Relaxed point defects in ZnP2 (P43212)

Each is one defect in a periodic cell, named by the atoms that it adds and removes. Nearby atoms may have rearranged, and its site needn't be the most stable one. Unless it was free, the lattice is the bulk crystal's, which may come from another functional.

One Zn vacancy (P64Zn31, net moment 2 μB), relaxed in r2SCAN:
95
Lattice="10.1175 0 0 0 10.1175 0 0 0 18.4331" pbc="T T T"
Zn 3.236 0.777 0.944
Zn 3.207 5.815 0.943
Zn 8.273 0.83 0.965
Zn 8.298 5.825 0.956
P 1.55 4.091 1.13
P 6.575 4.162 1.078
P 1.536 9.209 1.121
P 6.611 9.207 1.091
P 2.427 2.522 2.333
P 7.486 2.609 2.306
P 4.967 5.031 2.32
P 2.432 7.611 2.289
P 7.526 7.641 2.293
P 4.977 10.063 2.321
P 10.064 10.105 2.341
P 9.999 4.954 2.366
P 4.057 3.426 3.49
P 9.115 3.381 3.544
P 4.068 8.487 3.506
P 9.165 8.514 3.521
Zn 5.755 1.749 3.663
Zn 0.686 6.771 3.664
Zn 5.771 6.809 3.666
Zn 3.319 4.364 5.522
Zn 8.363 4.367 5.51
Zn 3.328 9.398 5.535
Zn 8.388 9.438 5.535
P 1.642 0.985 5.679
P 6.68 1 5.689
P 1.617 6.05 5.696
P 6.675 6.065 5.699
P 0.061 0.116 6.881
P 5.109 0.092 6.886
P 2.461 2.61 6.895
P 7.54 2.631 6.926
P 0.043 5.143 6.887
P 5.099 5.16 6.888
P 2.484 7.675 6.928
P 7.55 7.69 6.924
P 0.909 3.518 8.124
P 5.969 3.535 8.119
P 0.908 8.588 8.117
P 5.977 8.589 8.125
Zn 4.29 1.835 8.272
Zn 9.329 1.838 8.272
Zn 4.277 6.901 8.276
Zn 9.337 6.89 8.268
Zn 1.833 4.281 10.146
Zn 1.825 9.339 10.143
Zn 6.886 4.28 10.154
Zn 6.89 9.343 10.152
P 3.514 0.922 10.298
P 8.579 0.92 10.303
P 3.523 5.977 10.302
P 8.58 5.978 10.3
P 0.087 0.048 11.536
P 5.142 0.052 11.533
P 2.615 2.492 11.5
P 7.674 2.489 11.504
P 0.087 5.106 11.535
P 5.145 5.108 11.539
P 2.613 7.548 11.499
P 7.675 7.548 11.5
P 0.993 1.617 12.735
P 6.047 1.618 12.736
P 0.992 6.677 12.736
P 6.052 6.681 12.736
Zn 4.358 3.316 12.887
Zn 9.419 3.315 12.891
Zn 4.357 8.375 12.885
Zn 9.418 8.374 12.887
Zn 1.748 0.7 14.764
Zn 6.806 0.699 14.767
Zn 1.74 5.759 14.769
Zn 6.81 5.76 14.765
P 3.436 4.069 14.911
P 8.507 4.068 14.921
P 3.444 9.126 14.916
P 8.501 9.124 14.918
P 2.569 2.444 16.148
P 5.011 4.974 16.104
P 10.078 4.968 16.126
P 5.014 10.029 16.117
P 10.07 10.036 16.114
P 7.633 2.442 16.153
P 2.577 7.503 16.154
P 7.636 7.498 16.156
P 4.143 1.542 17.345
P 9.206 1.54 17.352
P 4.141 6.587 17.353
P 9.204 6.593 17.358
Zn 0.789 3.227 17.524
Zn 5.834 3.235 17.496
Zn 0.778 8.293 17.493
Zn 5.842 8.282 17.506
